Relaxed point defects in LaBi2Cu3O3Se3 (Pmmn)

Each is one defect in a periodic cell, named by the atoms that it adds and removes. Nearby atoms may have rearranged, and its site needn't be the most stable one. Unless it was free, the lattice is the bulk crystal's, which may come from another functional.

One interstitial H atom (Bi12Cu18HLa6O18Se18, charge +1), loosely relaxed in r2SCAN:
73
Lattice="0 3.9672 8.9832 11.868 0 0 0 11.9015 0" pbc="T T T"
O 4.954 0.992 0.024
O 4.984 4.948 0.03
O 6.876 6.941 -0.001
O 4.984 8.93 0.035
O 2.952 2.997 0.05
O 0.971 5.015 0.059
O 2.989 6.945 0.082
O 0.969 8.866 0.064
O 2.948 10.896 0.059
Bi 6.917 0.996 1.169
Bi 10.807 4.932 1.174
Bi 6.96 4.957 1.162
Bi 6.953 8.915 1.169
Bi 10.804 8.921 1.176
Bi 10.691 0.977 1.272
La 2.929 1.003 1.385
La 2.982 4.978 1.486
La 2.988 8.916 1.487
Se 8.921 2.947 2.905
Se 8.91 6.927 2.912
Se 8.911 10.92 2.923
Se 0.981 2.965 2.971
Se 4.951 2.964 2.964
Se 4.968 6.923 2.993
Se 0.989 6.964 3.003
Se 0.97 10.935 2.965
Se 4.919 10.923 2.999
Cu 2.966 3 4.505
Cu 6.983 2.991 4.475
Cu 10.812 2.95 4.496
Cu 4.873 4.939 4.546
Cu 8.903 4.941 4.476
Cu 1.071 4.97 4.501
Cu 7.01 6.935 4.486
Cu 10.799 6.923 4.487
Cu 2.973 6.964 4.522
Cu 4.946 8.898 4.494
Cu 8.902 8.887 4.475
Cu 1.071 8.963 4.498
Cu 2.941 10.949 4.494
Cu 10.811 10.889 4.485
Cu 6.966 10.951 4.483
Cu 1.078 12.908 4.508
Cu 4.925 12.921 4.491
Cu 8.896 12.885 4.488
Se 10.906 4.943 6.017
Se 6.946 4.953 6.007
Se 6.947 8.945 5.995
Se 10.904 8.923 6.012
Se 6.933 12.915 6.017
Se 10.903 12.875 6.02
Se 2.964 4.962 6.081
Se 2.986 8.956 6.066
Se 2.987 12.903 6.08
La 8.915 6.939 7.554
La 8.887 10.896 7.55
La 8.916 14.857 7.562
Bi 1.097 7.213 7.734
Bi 1.095 14.615 7.744
Bi 4.904 6.947 7.819
Bi 1.04 10.909 7.841
Bi 4.9 10.906 7.849
Bi 4.909 14.871 7.821
H 0.191 4.966 8.1
O 0.848 4.959 8.826
O 10.931 6.973 8.94
O 8.886 8.921 8.93
O 10.908 10.906 8.947
O 8.879 12.877 8.937
O 8.888 4.952 8.952
O 6.879 6.928 8.96
O 10.922 14.837 8.958
O 6.877 14.887 8.976

One interstitial H atom (Bi12Cu18HLa6O18Se18, charge -1), loosely relaxed in r2SCAN:
73
Lattice="0 3.9672 8.9832 11.868 0 0 0 11.9015 0" pbc="T T T"
O 0.944 1.012 0.031
O 0.985 4.964 0.021
O 4.989 4.951 0.042
O 6.927 10.933 0.001
O 4.982 1.059 0.098
O 2.962 2.994 0.083
O 2.99 6.935 0.074
O 5.026 8.934 0.051
O 2.972 10.94 0.116
Bi 10.825 0.976 1.14
Bi 10.859 4.976 1.136
Bi 10.879 8.971 1.143
Bi 6.974 0.984 1.175
Bi 6.99 4.976 1.161
Bi 7.018 8.961 1.151
La 2.977 8.91 1.436
La 2.938 0.994 1.515
La 2.983 4.955 1.461
Se 0.737 10.678 2.741
Se 8.903 2.971 2.914
Se 8.896 6.919 2.906
Se 8.874 10.893 2.908
Se 0.96 3.021 2.983
Se 4.934 2.962 3.036
Se 0.975 6.92 2.973
Se 4.957 6.916 2.988
Se 4.971 10.876 2.959
H 2.49 12.431 3.783
Cu 2.886 10.924 4.409
Cu 6.999 3.025 4.489
Cu 10.792 3.011 4.487
Cu 4.879 4.945 4.531
Cu 8.903 4.944 4.474
Cu 1.083 4.972 4.508
Cu 10.785 6.927 4.477
Cu 2.969 6.98 4.497
Cu 7.01 6.968 4.487
Cu 1.048 8.949 4.477
Cu 4.95 8.887 4.487
Cu 8.901 8.905 4.465
Cu 6.957 10.936 4.487
Cu 10.805 10.891 4.472
Cu 1.092 12.92 4.501
Cu 4.892 12.853 4.532
Cu 8.92 12.872 4.459
Cu 2.962 3.025 4.568
Se 10.969 12.884 5.94
Se 6.922 4.993 6.016
Se 10.906 4.967 6.012
Se 6.937 8.95 6.01
Se 10.886 8.91 5.992
Se 2.976 9.034 5.974
Se 6.953 12.914 5.995
Se 2.97 5.023 6.102
Se 3.129 13.073 6.318
La 8.906 6.947 7.538
La 8.92 10.915 7.538
La 8.895 14.887 7.516
Bi 1.059 6.941 7.834
Bi 1.064 10.907 7.791
Bi 4.91 10.931 7.831
Bi 1.092 14.884 7.8
Bi 4.857 14.86 7.827
Bi 4.91 6.922 7.879
O 8.863 12.905 8.831
O 8.902 4.969 8.904
O 10.932 6.961 8.939
O 8.896 8.926 8.91
O 10.946 10.855 8.879
O 10.905 14.881 8.903
O 6.904 6.955 8.964
O 6.898 10.903 8.962
O 0.965 12.876 8.967

One interstitial H atom (Bi12Cu18HLa6O18Se18, atomic moments summing to 0.8 μB), relaxed in r2SCAN:
73
Lattice="0 3.9672 8.9832 11.868 0 0 0 11.9015 0" pbc="T T T"
O 0.942 1.008 0.025
O 4.989 1.017 0.04
O 0.964 4.959 0.032
O 4.987 4.955 0.032
O 0.95 8.918 0.015
O 5.005 8.93 0.035
O 2.97 2.993 0.064
O 2.98 6.933 0.079
O 2.972 10.921 0.087
Bi 10.818 0.986 1.148
Bi 6.98 0.994 1.167
Bi 6.985 4.97 1.162
Bi 10.832 4.969 1.15
Bi 7 8.935 1.151
Bi 10.845 8.944 1.155
La 2.956 0.998 1.449
La 2.974 8.912 1.441
La 2.977 4.955 1.46
Se 0.816 10.76 2.847
Se 8.894 2.965 2.907
Se 8.895 6.924 2.902
Se 8.875 10.894 2.899
Se 0.961 3 2.991
Se 4.929 2.952 3.023
Se 0.968 6.923 2.968
Se 4.954 6.913 2.977
Se 4.975 10.881 2.97
H 2.602 12.492 3.781
Cu 2.945 11.017 4.417
Cu 6.989 3.016 4.481
Cu 10.786 3.01 4.482
Cu 4.876 4.949 4.527
Cu 8.901 4.942 4.475
Cu 1.079 4.98 4.504
Cu 10.784 6.929 4.478
Cu 2.964 6.98 4.502
Cu 7.005 6.96 4.481
Cu 1.03 8.932 4.482
Cu 4.964 8.873 4.486
Cu 8.901 8.903 4.467
Cu 6.979 10.931 4.483
Cu 10.782 10.887 4.477
Cu 1.178 12.923 4.49
Cu 8.911 12.874 4.463
Cu 2.971 3.053 4.578
Cu 4.911 12.876 4.556
Se 10.966 12.889 5.934
Se 6.917 4.981 6.01
Se 10.896 4.965 6.009
Se 6.933 8.94 6.012
Se 10.883 8.913 6.002
Se 2.977 9.038 5.959
Se 6.953 12.908 6.006
Se 2.966 5.018 6.099
Se 3.038 12.975 6.256
La 8.904 6.944 7.531
La 8.915 10.906 7.532
La 8.904 14.882 7.521
Bi 4.912 6.939 7.84
Bi 1.043 6.95 7.825
Bi 1.054 10.908 7.824
Bi 4.907 10.914 7.834
Bi 1.062 14.884 7.814
Bi 4.898 14.881 7.832
O 8.897 4.962 8.908
O 10.924 6.949 8.945
O 8.896 8.925 8.91
O 10.929 10.89 8.925
O 8.893 12.898 8.873
O 10.912 14.879 8.93
O 6.89 6.948 8.96
O 6.898 10.907 8.958
O 6.9 14.89 8.967
